Relaxed point defects in Ca2Bi2O5 (P-1)

Each is one defect in a periodic cell, named by the atoms that it adds and removes. Nearby atoms may have rearranged, and its site needn't be the most stable one. Unless it was free, the lattice is the bulk crystal's, which may come from another functional.

One interstitial Ag atom (AgBi12Ca12O30, charge -1), loosely relaxed in r2SCAN:
55
Lattice="10.1114 0.036 0.0249 -0.625 10.1455 0.0053 -4.7661 -3.4597 8.722" pbc="T T T"
Bi 2.646 5.857 0.075
O 6.205 9.084 0.069
Ca 8.331 0.737 0.285
Ag 4.87 3.939 0.335
O 7.733 6.518 0.419
O 3.185 8.238 0.701
O 9.304 3.882 0.91
O 0.31 0.714 1.221
Ca 5.182 0.983 1.41
Ca -0.321 6.124 1.445
Ca 1.866 2.353 1.614
Bi 6.26 7.758 1.643
O 0.673 8.18 1.97
O 2.031 5.507 2.071
O 7.276 1.439 2.339
O 4.085 2.802 2.405
O 7.934 8.642 2.545
Bi 2.821 8.357 2.763
O 5.534 -0.816 2.871
Bi 0.323 -0.398 2.954
O 2.677 0.192 2.978
Ca -1.558 3.241 2.981
Bi 4.595 4.762 3.085
O -0.793 5.37 3.601
O 6.592 4.444 3.746
O 0.92 2.621 3.779
Bi 7.084 0.338 4.155
Ca 1.317 4.936 4.25
Ca 3.465 1.831 4.457
Bi -2.347 6.293 4.637
O 3.803 4.16 4.965
O -1.878 2.174 5.071
O 5.492 1.238 5.248
O 2.119 6.551 5.716
Bi 0.242 2.09 5.761
Ca 6.325 3.371 5.819
Bi 4.399 7.11 5.9
O -0.779 7.359 5.852
Bi 1.873 -1.715 6.107
O 0.492 4.075 6.307
O 2.483 2.004 6.431
O -3.376 -1.719 6.49
O -2.651 5.255 6.481
O 3.994 -1.482 6.922
Bi -1.427 -1.221 7.115
Ca 2.738 4.317 7.129
Ca 5.536 0.266 7.435
Ca -0.545 5.685 7.504
O 4.361 5.941 7.591
O -4.077 2.71 8.031
O 1.394 -1.841 8.122
Bi 2.678 1.042 8.405
O -2.524 0.215 8.473
Ca -3.693 5.857 8.577
O -1.484 -2.556 8.7

One interstitial Ag atom (AgBi12Ca12O30, charge -3), loosely relaxed in r2SCAN:
55
Lattice="10.1114 0.036 0.0249 -0.625 10.1455 0.0053 -4.7661 -3.4597 8.722" pbc="T T T"
O 6.421 8.892 0.043
O 3.127 1.486 0.099
Ag 4.747 5.567 0.097
Bi 7.126 4.187 0.21
Ca 8.371 0.662 0.271
O 3.363 9.043 0.581
O 7.588 6.269 0.66
O 9.139 3.799 0.83
O 0.386 0.837 1.151
Ca 5.011 1.108 1.361
Ca 1.667 2.818 1.43
Ca -0.489 6.347 1.617
O 0.835 8.287 1.726
Bi 6.318 7.744 1.759
O 1.631 5.26 1.853
O 7.334 1.497 2.324
O -1.905 8.462 2.436
O 3.947 2.881 2.461
Bi 2.961 8.363 2.492
O 5.598 -0.707 2.855
Bi 0.49 -0.295 2.87
Bi 4.511 4.847 2.95
Ca -1.399 3.241 3.093
O 2.765 0.032 3.2
O 0.919 2.688 3.586
O 6.552 4.529 3.576
O -0.726 5.407 3.734
Bi 7.058 0.395 4.106
Ca 1.429 4.829 4.255
Ca 3.24 1.895 4.478
Bi -2.316 6.362 4.757
O 5.429 1.322 5.06
O -1.878 2.229 5.136
O 3.867 4.017 5.182
Ca 6.16 3.469 5.649
O 2.027 6.615 5.628
Bi 4.293 6.969 5.847
Bi 0.141 1.886 5.939
O -0.809 7.408 6.043
Bi 1.862 -1.625 6.127
O 0.888 3.853 6.274
O -3.184 -2.139 6.415
O -2.516 5.123 6.472
O 4.016 -1.538 6.872
O 2.826 1.289 6.897
Bi -1.535 -0.982 7.049
Ca 5.017 0.532 7.222
Ca 3.104 3.934 7.342
Ca -0.224 5.509 7.362
O 4.374 5.909 7.603
O 5.428 2.857 7.892
O -2.972 0.455 8.015
O 1.524 -1.816 8.179
Ca -3.559 6.26 8.392
Bi -2.682 2.497 8.6

One interstitial Ag atom (AgBi12Ca12O30, charge -2, atomic moments summing to 0.6 μB), loosely relaxed in r2SCAN:
55
Lattice="10.1114 0.036 0.0249 -0.625 10.1455 0.0053 -4.7661 -3.4597 8.722" pbc="T T T"
Bi 7.434 4.244 0.049
Ag 4.718 4.346 0.029
Ca 8.28 0.491 0.34
O 3.202 8.481 0.619
O 7.693 6.278 0.666
O -0.688 3.859 0.875
O 0.32 0.755 1.209
Ca 4.959 1.146 1.376
Ca 1.608 2.7 1.433
Ca -0.303 6.156 1.508
Bi 6.247 7.665 1.672
O 1.932 5.444 1.937
O 0.701 8.208 1.914
O 7.226 1.553 2.259
O 3.845 2.824 2.434
O 7.905 8.762 2.392
Bi 2.854 8.311 2.679
O 5.533 -0.725 2.75
Bi 0.391 -0.348 2.937
Ca -1.52 3.245 3.048
Bi 4.553 4.755 2.971
O 2.672 0.069 3.16
O 6.581 4.443 3.641
O 0.87 2.648 3.686
O -0.751 5.367 3.665
Bi 7.03 0.318 3.987
Ca 1.414 4.898 4.27
Ca 3.355 1.84 4.479
Bi -2.337 6.332 4.644
O 5.493 1.333 5.028
O 3.792 4.078 5.026
O -1.811 2.276 5.19
O 2.001 6.747 5.49
Bi 0.22 2.001 5.719
Ca 6.234 3.458 5.72
O -0.859 7.431 5.843
Bi 4.262 7.12 5.881
Bi 1.751 -1.627 6.241
O 6.573 -1.573 6.29
O 0.762 3.92 6.309
O -2.609 5.259 6.448
O 3.102 1.532 6.824
Bi -1.586 -1.047 7.019
O 3.871 -1.521 7.051
Ca 5.282 0.389 7.147
Ca 3.025 3.97 7.274
Ca -0.335 5.66 7.433
O 4.343 5.912 7.555
O -4.325 2.925 7.958
O 1.338 -2.339 8.138
O -2.816 0.424 8.173
Ca -3.669 5.962 8.519
Bi -2.325 2.506 8.635
O -1.724 -2.265 8.687
O 1.6 5.268 8.664

One interstitial Ag atom (AgBi12Ca12O30, atomic moments summing to 0.7 μB), loosely relaxed in r2SCAN:
55
Lattice="10.1114 0.036 0.0249 -0.625 10.1455 0.0053 -4.7661 -3.4597 8.722" pbc="T T T"
Bi 2.636 5.831 0.09
O 6.149 9.196 0.108
Ca 8.344 0.798 0.248
Ag 4.718 3.76 0.342
O 7.711 6.597 0.47
O 3.205 8.227 0.692
O 9.145 3.938 0.751
O 0.294 0.75 1.209
Ca 5.234 0.904 1.36
Ca -0.304 6.179 1.449
Ca 1.963 2.249 1.606
Bi 6.209 7.835 1.663
O 0.656 8.214 1.956
O 2.009 5.531 2.086
O 7.302 1.439 2.331
O 4.154 2.762 2.397
O 7.907 8.662 2.574
Bi 2.782 8.365 2.73
O 5.534 -0.801 2.928
Bi 0.294 -0.367 2.941
O 2.665 0.205 2.961
Ca -1.537 3.22 2.968
Bi 4.6 4.727 3.114
O -0.775 5.346 3.591
O 6.614 4.426 3.697
O 0.99 2.604 3.785
Bi 7.105 0.316 4.135
Ca 1.34 4.924 4.267
Ca 3.495 1.788 4.491
Bi -2.338 6.299 4.603
O 3.784 4.112 4.976
O -1.783 2.222 5.079
O 5.556 1.276 5.218
Bi 0.258 2.041 5.721
Ca 6.372 3.372 5.81
O 2.069 6.553 5.767
Bi 4.357 7.13 5.891
O -0.793 7.352 5.874
Bi 1.844 -1.683 6.099
O -3.443 -1.698 6.45
O 0.61 3.979 6.354
O -2.632 5.252 6.443
O 2.784 1.757 6.64
O 3.95 -1.447 6.884
Bi -1.494 -1.248 7.071
Ca 2.805 4.3 7.155
Ca 5.473 0.304 7.361
Ca -0.539 5.609 7.457
O 4.351 5.962 7.584
O -4.062 2.775 8.038
O 1.383 -1.597 8.137
O -2.594 0.194 8.479
Ca -3.692 5.833 8.54
Bi 2.509 1.117 8.626
O -1.48 -2.572 8.669

One interstitial Ag atom (AgBi12Ca12O30, charge +2, atomic moments summing to 0.9 μB), loosely relaxed in r2SCAN:
55
Lattice="10.1114 0.036 0.0249 -0.625 10.1455 0.0053 -4.7661 -3.4597 8.722" pbc="T T T"
Bi 2.638 5.568 0.075
O 6.101 9.495 0.202
Ca 8.215 1.411 0.412
O 7.676 6.755 0.417
Ag 8.642 8.826 0.516
O 8.703 3.858 0.717
O 3.315 8.14 0.688
O 0.189 0.593 1.148
Ca 5.211 1.048 1.281
Ca -0.323 6.074 1.442
Ca 1.944 2.188 1.535
Bi 5.986 7.985 1.633
O 0.618 8.172 1.961
O 1.96 5.404 2.053
O 4.075 2.702 2.337
O 7.186 1.594 2.432
O 7.834 8.728 2.507
Bi 2.747 8.268 2.713
O 5.433 -0.72 2.929
O 2.592 0.139 2.926
Bi 0.405 -0.331 3.03
Bi 4.556 4.62 2.964
Ca -1.676 3.342 3.089
O -0.75 5.382 3.593
O 0.848 2.449 3.716
O 6.53 4.538 3.779
Bi 7.032 0.361 4.141
Ca 1.35 4.89 4.239
Ca 3.47 1.716 4.419
Bi -2.286 6.377 4.643
O 3.64 4.082 4.772
O -1.856 2.242 5.147
O 5.519 1.344 5.225
Bi 0.15 1.965 5.671
Ca 6.344 3.467 5.858
O 2.049 6.494 5.853
Bi 4.382 7.04 5.853
O -0.711 7.473 5.956
Bi 1.923 -1.664 6.061
O -3.252 -1.957 6.244
O 0.692 3.858 6.318
O -2.418 5.213 6.399
O 2.96 1.546 6.75
O 4.076 -1.576 6.943
Ca 2.892 4.01 6.915
Bi -1.51 -1.175 7.125
Ca 5.193 0.45 7.32
O 4.68 5.519 7.3
Ca -0.347 5.586 7.343
O 1.492 -1.149 8.108
O -3.961 2.792 8.092
O -2.895 0.104 8.43
Ca -3.404 5.706 8.434
Bi 2.151 1.152 8.637
O -1.48 -2.547 8.682

One interstitial S atom (Bi12Ca12O30S, charge -2), loosely relaxed in r2SCAN:
55
Lattice="10.1114 0.036 0.0249 -0.625 10.1455 0.0053 -4.7661 -3.4597 8.722" pbc="T T T"
O 2.993 1.413 0.041
S 4.749 5.12 0.029
Bi 7.287 4.202 0.06
Ca 8.329 0.625 0.271
O 7.631 6.214 0.653
O 3.36 9.016 0.675
O 9.312 3.882 0.893
O 0.331 0.744 1.263
Ca 4.964 1.061 1.342
Ca 1.571 2.802 1.446
Ca -0.45 6.217 1.59
Bi 6.29 7.629 1.672
O 0.817 8.21 1.775
O 1.746 5.272 1.951
O 7.294 1.474 2.266
O 3.88 2.757 2.46
O 8.118 8.344 2.515
Bi 2.961 8.328 2.596
O 5.602 -0.75 2.897
Bi 0.415 -0.466 2.923
Ca -1.533 3.248 3.041
Bi 4.505 4.661 3.018
O 2.688 -0.092 3.396
O 6.54 4.383 3.546
O 0.919 2.638 3.744
O -0.777 5.369 3.729
Bi 7.054 0.35 4.06
Ca 1.392 4.929 4.275
Ca 3.335 1.822 4.492
Bi -2.32 6.4 4.715
O 5.508 1.375 5.042
O 3.836 4.106 5.034
O -1.808 2.359 5.208
O 2.046 6.833 5.377
Ca 6.26 3.501 5.721
Bi 0.227 2.091 5.754
Bi 4.32 7.208 5.845
O -0.867 7.498 5.874
Bi 1.778 -1.581 6.168
O -3.366 -1.628 6.252
O 0.852 3.996 6.308
O -2.56 5.267 6.503
O 2.97 1.47 6.816
O 3.923 -1.46 6.987
Bi -1.557 -0.883 7.1
Ca 5.168 0.542 7.185
Ca 3.165 3.948 7.326
Ca -0.224 5.691 7.432
O 4.401 6.005 7.51
O -4.595 2.865 7.869
O 1.376 -2.259 8.094
O -2.906 0.533 8.109
Ca -3.594 6.132 8.493
Bi -2.571 2.546 8.711
O 1.744 5.341 8.735

One interstitial S atom (Bi12Ca12O30S), loosely relaxed in r2SCAN:
55
Lattice="10.1114 0.036 0.0249 -0.625 10.1455 0.0053 -4.7661 -3.4597 8.722" pbc="T T T"
O 3.327 0.927 0.031
Bi 2.569 5.639 0.104
O 6.173 9.259 0.107
Ca 8.42 0.891 0.22
O 7.567 6.578 0.235
O 8.767 3.94 0.667
O 3.265 8.219 0.68
O 0.314 0.707 1.238
Ca 5.368 0.872 1.235
S 4.813 3.6 1.192
Ca -0.492 6.264 1.386
Ca 1.87 2.265 1.61
Bi 6.228 7.809 1.594
O 0.715 8.157 1.959
O 1.887 5.391 2.06
O 7.334 1.407 2.31
O 3.934 2.901 2.504
O 8.042 8.422 2.456
Bi 2.842 8.366 2.712
O 5.596 -0.796 2.913
Bi 0.312 -0.447 2.936
Ca 8.241 3.41 2.916
O 2.657 0.167 2.968
Bi 4.467 4.957 3.419
O -0.877 5.385 3.528
O 1.082 2.603 3.82
O 6.476 4.618 3.799
Bi 7.136 0.306 4.129
Ca 1.179 4.949 4.209
Ca 3.486 1.735 4.497
Bi -2.309 6.454 4.677
O -1.804 2.335 4.986
O 5.611 1.306 5.142
O 3.962 3.954 5.193
Bi 0.173 2.081 5.646
O 2.234 6.477 5.652
Ca 6.318 3.441 5.853
Bi 4.591 7.163 5.91
O -0.698 7.381 5.907
Bi 1.992 -1.746 6.014
O -3.142 -1.752 6.267
O 0.62 3.99 6.333
O -2.621 5.305 6.472
O 2.982 1.24 6.581
O 4.13 -1.477 6.823
Ca 2.787 4.53 7.12
Bi -1.371 -1.111 7.254
Ca 5.247 0.487 7.305
Ca -0.545 5.591 7.445
O 4.459 6.018 7.618
O 1.607 -1.628 8.032
O -4.084 2.748 8.062
O -2.849 0.126 8.417
Bi 2.213 1.079 8.485
Ca -3.605 5.824 8.588

One interstitial S atom (Bi12Ca12O30S, charge +2), loosely relaxed in r2SCAN:
55
Lattice="10.1114 0.036 0.0249 -0.625 10.1455 0.0053 -4.7661 -3.4597 8.722" pbc="T T T"
O 1.674 3.612 0.023
O 3.477 0.911 0.06
O 6.281 9.276 0.15
Ca 8.452 0.921 0.206
O 7.502 6.549 0.298
O 3.255 8.232 0.508
O 8.672 3.94 0.722
S 2.439 4.646 0.947
O 0.329 0.667 1.249
Ca 5.429 1.073 1.373
Ca -0.553 6.324 1.383
Bi 6.207 7.824 1.627
Ca 2.103 1.976 1.756
O 0.742 8.175 1.83
O 1.45 5.187 2.021
O 7.472 1.375 2.405
O 4.266 2.581 2.587
O 8.037 8.228 2.612
Bi 2.842 8.323 2.635
O 5.53 -0.754 2.878
Bi 0.275 -0.547 2.92
Ca -1.539 3.282 2.957
Bi 4.554 4.569 3.048
O 2.648 0.062 3.096
O 6.586 4.485 3.59
O -0.781 5.425 3.619
O 1.04 2.595 3.817
Bi 7.076 0.319 4.185
Ca 1.28 4.944 4.346
Ca 3.452 1.684 4.571
Bi -2.324 6.338 4.655
O 3.834 4.099 5.006
O -1.827 2.252 5.106
O 5.551 1.283 5.247
Ca 6.109 3.462 5.605
Bi 0.237 2.028 5.667
O 2.048 6.62 5.781
Bi 4.413 7.13 5.828
O -0.853 7.564 5.9
Bi 2.022 -1.502 6.063
O 0.622 3.969 6.385
O -2.464 5.067 6.522
O -3.168 -2.207 6.629
O 2.785 1.265 6.739
O 4.115 -1.392 6.792
Bi -1.404 -1.249 7.17
Ca 2.797 4.424 7.181
Ca 5.095 0.624 7.424
Ca -0.291 5.891 7.429
O 4.346 6.006 7.539
Bi -1.981 3.169 7.814
O -4.076 2.961 7.89
O 1.539 -1.481 8.094
Ca -3.703 6.035 8.424
Bi 2.057 1.049 8.698

One interstitial S atom (Bi12Ca12O30S, charge +4), loosely relaxed in r2SCAN:
55
Lattice="10.1114 0.036 0.0249 -0.625 10.1455 0.0053 -4.7661 -3.4597 8.722" pbc="T T T"
Bi 6.856 4.564 0.045
Bi 2.649 5.592 0.033
O 6.079 9.343 0.081
Ca 8.364 0.912 0.203
O 7.391 6.667 0.292
O 8.742 4.119 0.808
O 3.681 7.846 0.78
O 0.402 1.082 1.029
Ca -0.586 6.44 1.115
Ca 5.324 1.128 1.29
Bi 5.797 7.915 1.534
Ca 1.985 2.635 1.622
O 0.751 8.467 1.606
O 2.103 5.086 2.003
O 7.439 1.332 2.357
O 4.154 2.718 2.429
Bi 2.683 8.382 2.664
O 5.378 -0.688 2.843
Bi 0.499 0.016 2.782
O 2.626 0.261 3.036
Ca -1.612 3.215 2.959
Bi 4.578 4.638 3.007
O -1.562 7.906 3.201
O -0.506 5.808 3.486
O 0.85 2.534 3.752
O 6.577 4.327 3.771
S -0.417 7.266 3.973
Bi 7.007 0.287 4.157
Ca 1.471 4.848 4.252
Ca 3.482 1.807 4.526
Bi -3.045 6.298 4.827
O 3.68 4.226 4.915
O -1.868 2.136 5.061
O 5.509 1.25 5.244
O -0.931 7.163 5.434
Bi 0.123 2.061 5.715
O 1.952 6.705 5.739
Bi 4.088 6.983 5.769
Ca 6.369 3.278 5.858
Bi 2.091 -1.192 6.204
O 0.53 4.02 6.248
O -3.142 -2.271 6.351
O -2.711 5.159 6.518
O 2.761 1.094 6.729
O 4.113 -1.416 6.789
Bi -1.473 -1.195 7.073
Ca 2.588 4.51 7.207
Ca -0.617 5.637 7.41
Ca 5.173 0.5 7.456
O 4.207 6.001 7.572
O -4.011 2.625 8.064
O 1.64 -1.269 8.219
O -2.741 0.047 8.239
Ca -3.803 6.237 8.331
O -1.188 -2.662 8.512

One interstitial S atom (Bi12Ca12O30S, charge -1, atomic moments summing to 0.8 μB), loosely relaxed in r2SCAN:
55
Lattice="10.1114 0.036 0.0249 -0.625 10.1455 0.0053 -4.7661 -3.4597 8.722" pbc="T T T"
O 3.193 1.139 0.044
Bi 2.254 5.819 0.01
Ca 8.354 0.696 0.227
O 7.607 6.391 0.51
O 3.196 8.379 0.607
O 9.16 3.879 0.818
O 0.335 0.752 1.19
Ca 5.147 1.166 1.337
Ca 1.773 2.563 1.516
Ca -0.498 6.251 1.548
Bi 6.224 7.743 1.607
O 0.717 8.191 1.891
O 1.714 5.255 1.967
O 7.329 1.468 2.289
O 3.973 2.763 2.461
O 7.999 8.507 2.472
Bi 2.865 8.37 2.657
O 5.517 -0.694 2.787
Bi 0.342 -0.393 2.897
Ca -1.544 3.247 3.021
O 2.631 0.099 3.111
Bi 4.512 4.674 3.066
O 6.541 4.424 3.595
O 0.888 2.61 3.714
O -0.803 5.372 3.675
Bi 7.051 0.297 4.042
Ca 1.325 4.898 4.253
Ca 3.389 1.777 4.494
Bi -2.333 6.385 4.708
O 3.83 4.063 5.035
O 5.519 1.306 5.072
O -1.826 2.255 5.149
O 2.088 6.569 5.648
Bi 0.203 1.998 5.682
Ca 6.26 3.432 5.726
Bi 4.379 7.065 5.851
O -0.797 7.373 5.964
Bi 1.86 -1.694 6.089
O -3.269 -1.848 6.265
O 0.743 3.91 6.285
O -2.61 5.208 6.458
O 2.99 1.396 6.777
O 4.008 -1.518 6.856
Bi -1.505 -1.065 7.137
Ca 5.2 0.435 7.199
Ca 2.939 4.126 7.229
Ca -0.43 5.506 7.405
O 4.387 5.925 7.561
O -4.453 2.803 7.927
O 1.529 -1.687 8.142
O -2.9 0.287 8.224
Ca -3.631 5.981 8.521
Bi 2.449 0.853 8.739
S -0.03 1.612 8.735
O 1.522 5.546 8.704

One interstitial S atom (Bi12Ca12O30S, charge +1, atomic moments summing to 0.6 μB), loosely relaxed in r2SCAN:
55
Lattice="10.1114 0.036 0.0249 -0.625 10.1455 0.0053 -4.7661 -3.4597 8.722" pbc="T T T"
O 1.689 3.613 0.031
O 3.462 0.941 0.057
O 6.278 9.28 0.145
Ca 8.447 0.92 0.211
O 7.498 6.546 0.298
O 3.302 8.28 0.55
O 8.708 3.937 0.735
S 2.457 4.663 0.934
O 0.33 0.678 1.244
Ca 5.412 1.063 1.369
Ca -0.536 6.319 1.355
Bi 6.197 7.823 1.62
Ca 2.079 2.001 1.775
O 0.756 8.184 1.811
O 1.46 5.178 2.02
O 7.463 1.392 2.391
O 4.255 2.583 2.592
O 8.039 8.259 2.563
Bi 2.854 8.342 2.65
O 5.551 -0.749 2.891
Bi 0.282 -0.54 2.92
Ca -1.497 3.275 2.975
O 2.647 0.085 3.093
Bi 4.562 4.569 3.055
O 6.594 4.474 3.584
O -0.782 5.448 3.607
O 1.019 2.625 3.818
Bi 7.088 0.342 4.189
Ca 1.264 4.909 4.351
Ca 3.407 1.704 4.589
Bi -2.339 6.358 4.634
O 3.848 4.098 5.015
O -1.856 2.242 5.102
O 5.523 1.272 5.225
Ca 6.128 3.449 5.617
Bi 0.207 1.955 5.735
O 2.034 6.582 5.826
Bi 4.419 7.126 5.843
O -0.857 7.574 5.89
Bi 2.017 -1.523 6.041
O 0.637 3.953 6.38
O -2.477 5.123 6.464
O -3.182 -2.162 6.622
O 4.104 -1.41 6.811
O 2.771 1.242 6.759
Bi -1.395 -1.221 7.166
Ca 2.79 4.422 7.178
Ca 5.102 0.62 7.422
Ca -0.286 5.87 7.395
O 4.365 5.994 7.551
Bi -1.96 3.146 7.839
O -4.108 2.856 7.854
O 1.513 -1.491 8.071
Ca -3.668 6.036 8.418
Bi 2.062 1.033 8.725

One interstitial S atom (Bi12Ca12O30S, charge +3, atomic moments summing to 0.8 μB), loosely relaxed in r2SCAN:
55
Lattice="10.1114 0.036 0.0249 -0.625 10.1455 0.0053 -4.7661 -3.4597 8.722" pbc="T T T"
O 3.471 0.908 0.05
O 1.645 3.571 0.076
Ca 8.45 0.928 0.218
O 6.337 9.269 0.179
O 7.499 6.551 0.3
O 3.317 8.256 0.518
O 8.696 3.95 0.719
S 2.386 4.63 0.878
O 0.288 0.582 1.281
Ca -0.555 6.306 1.347
Ca 5.401 1.128 1.394
Bi 6.188 7.81 1.628
Ca 2.04 1.879 1.772
O 0.756 8.122 1.846
O 1.536 5.157 2.004
O 7.447 1.41 2.428
O 4.136 2.684 2.489
Bi 2.868 8.333 2.619
O 8.021 8.113 2.706
O 5.548 -0.735 2.878
Bi 0.274 -0.631 2.955
Ca -1.558 3.292 2.979
O 2.646 0.057 3.097
Bi 4.55 4.63 3.054
O 6.561 4.483 3.595
O -0.758 5.43 3.581
O 1.021 2.618 3.805
Bi 7.045 0.326 4.184
Ca 1.271 4.947 4.387
Ca 3.42 1.727 4.543
Bi -2.289 6.383 4.589
O 3.804 4.125 4.986
O 5.517 1.327 5.195
O -1.827 2.327 5.215
Ca 6.046 3.494 5.623
Bi 0.256 2.005 5.654
O 2.031 6.599 5.84
Bi 4.435 7.122 5.838
O -0.85 7.566 5.864
Bi 2.057 -1.502 6.06
O 0.587 3.951 6.415
O -3.147 -2.231 6.608
O -2.437 5.043 6.57
O 2.793 1.266 6.729
O 4.133 -1.401 6.808
Bi -1.381 -1.269 7.146
Ca 2.779 4.45 7.196
Ca 5.069 0.644 7.376
Ca -0.225 5.977 7.466
O 4.382 5.976 7.53
Bi -1.904 3.272 7.682
O -3.995 2.894 7.884
O 1.513 -1.525 8.076
Ca -3.691 6.013 8.446
Bi 2.072 1.053 8.697

One interstitial Fe atom (Bi12Ca12FeO30, charge +2, atomic moments summing to 3.9 μB), loosely relaxed in r2SCAN:
55
Lattice="10.1114 0.036 0.0249 -0.625 10.1455 0.0053 -4.7661 -3.4597 8.722" pbc="T T T"
Bi 2.619 5.576 0.036
O 6.17 9.41 0.111
Ca 8.244 1.292 0.352
O 7.738 6.778 0.424
O 3.249 8.152 0.596
O 8.73 3.86 0.71
Fe 8.727 8.716 0.682
O 0.206 0.697 1.159
Ca 5.232 1.092 1.272
Ca -0.312 6.034 1.41
Ca 1.955 2.252 1.518
Bi 6.021 7.945 1.583
O 0.47 8.255 1.769
O 1.94 5.361 2.019
O 7.205 1.549 2.4
O 4.084 2.73 2.366
O 7.82 8.795 2.397
Bi 2.748 8.319 2.611
O 5.388 -0.754 2.85
O 2.591 0.158 2.898
Bi 0.407 -0.247 2.993
Ca -1.656 3.302 3.044
Bi 4.563 4.644 2.999
O -0.748 5.357 3.577
O 6.555 4.502 3.732
O 0.923 2.428 3.761
Bi 7.016 0.331 4.107
Ca 1.344 4.883 4.236
Ca 3.442 1.748 4.437
Bi -2.299 6.359 4.62
O 3.703 4.113 4.853
O -1.845 2.177 5.09
O 5.498 1.312 5.188
Bi 0.16 1.967 5.695
Ca 6.366 3.404 5.803
O 2.048 6.495 5.825
Bi 4.354 6.986 5.918
O -0.723 7.452 5.933
Bi 1.908 -1.671 6.072
O -3.221 -2.142 6.342
O 0.645 3.879 6.314
O -2.478 5.198 6.373
O 2.912 1.565 6.753
O 4.071 -1.546 6.889
Ca 2.82 4.077 6.971
Bi -1.51 -1.182 7.088
Ca 5.168 0.477 7.318
Ca -0.395 5.598 7.344
O 4.478 5.637 7.591
O -3.996 2.726 8.03
O 1.505 -1.165 8.11
O -2.883 0.105 8.373
Ca -3.432 5.863 8.381
O -1.422 -2.494 8.69
Bi 2.161 1.142 8.663

One interstitial Fe atom (Bi12Ca12FeO30, charge +4, atomic moments summing to 3.8 μB), loosely relaxed in r2SCAN:
55
Lattice="10.1114 0.036 0.0249 -0.625 10.1455 0.0053 -4.7661 -3.4597 8.722" pbc="T T T"
Bi 2.614 5.71 0.074
Bi 6.945 4.592 0.202
O 7.671 6.647 0.33
Ca 8.478 0.676 0.408
O 2.887 8.095 0.602
O 8.842 4.059 0.849
O 0.533 0.686 1.161
Ca 5.339 1.184 1.263
Ca -0.392 6.224 1.333
Ca 2.031 2.384 1.487
Bi 6.322 7.991 1.585
O 1.907 5.095 1.958
O 8.02 9.007 2.201
O 7.362 1.564 2.372
O 4.13 2.755 2.411
O 0.609 7.895 2.726
Bi 2.973 8.37 2.703
O 5.533 -0.624 2.76
Bi 0.397 -0.137 3.034
O 2.644 0.094 3.039
Ca -1.579 3.305 3.034
Bi 4.539 4.677 3.031
O 6.572 4.483 3.723
O -0.692 5.613 3.655
O 0.889 2.371 3.802
Bi 7.061 0.373 4.091
Ca 1.498 4.566 4.143
Fe 0.267 7.054 4.296
Ca 3.501 1.745 4.435
Bi -2.641 6.314 4.666
O 3.7 4.133 4.92
O 1.854 6.881 5.028
O -1.865 2.268 5.109
O 5.506 1.258 5.241
O -0.735 7.326 5.719
Bi 0.089 2.068 5.792
Ca 6.306 3.358 5.823
Bi 4.37 7.163 5.838
O -3.14 -2.273 6.298
Bi 2.15 -0.941 6.301
O 0.649 4.011 6.255
O -2.626 5.196 6.389
O 2.813 1.141 6.823
O 4.083 -1.48 6.984
Bi -1.457 -1.175 7.071
Ca 2.764 4.383 7.169
Ca 5.22 0.553 7.461
Ca -0.596 5.576 7.466
O 4.309 5.974 7.494
O -4.035 2.731 8.055
O 1.49 -1.092 8.228
O -2.738 0.1 8.226
Ca -3.652 6.01 8.372
O -1.308 -2.544 8.608
O 1.356 5.819 8.673

One interstitial Fe atom (Bi12Ca12FeO30, atomic moments summing to 3.8 μB), loosely relaxed in r2SCAN:
55
Lattice="10.1114 0.036 0.0249 -0.625 10.1455 0.0053 -4.7661 -3.4597 8.722" pbc="T T T"
Bi 2.693 5.617 0.124
O 6.167 9.259 0.064
Ca 8.28 0.92 0.236
O 7.556 6.598 0.215
O 8.793 4.009 0.656
O 3.319 8.336 0.685
Ca 5.104 0.632 1.114
Ca -0.54 6.319 1.358
Bi 6.169 7.784 1.537
O -0.085 1.042 1.617
Ca 1.992 2.054 1.596
O 0.618 8.258 1.826
O 2.134 5.663 2.165
O 7.052 1.628 2.274
O 4.141 2.286 2.274
O 7.98 8.336 2.479
Fe 5.762 3.068 2.582
Bi 2.732 8.329 2.717
Ca -1.274 3.136 2.844
O 5.505 -0.831 2.916
Bi 0.226 -0.467 3.003
O 2.486 0.135 3.058
Bi 4.474 5.301 3.11
O -0.712 5.381 3.494
O 6.7 4.387 3.576
O 1.075 2.652 3.817
Bi 6.997 0.271 4.113
Ca 1.377 4.964 4.259
Ca 3.456 1.826 4.443
Bi -2.278 6.348 4.523
O 3.703 4.183 4.836
O -1.73 2.213 4.976
O 5.557 1.317 5.211
Bi 0.277 2.062 5.682
Ca 6.49 3.372 5.702
O 2.142 6.593 5.783
O -0.836 7.475 5.813
Bi 4.47 7.239 5.935
Bi 1.935 -1.593 6.075
O -3.26 -1.403 6.103
O 0.66 3.997 6.342
O -2.548 5.207 6.338
O 2.821 1.302 6.609
O 4.003 -1.393 6.941
Ca 2.808 4.541 7.104
Bi -1.442 -1.129 7.161
Ca -0.509 5.644 7.302
Ca 5.254 0.481 7.355
O 4.454 6.059 7.67
O 1.396 -1.573 8.085
O -3.916 2.895 8.085
Ca -3.574 5.508 8.402
O -1.675 -2.654 8.541
O -2.811 0.157 8.572
Bi 2.144 1.071 8.612
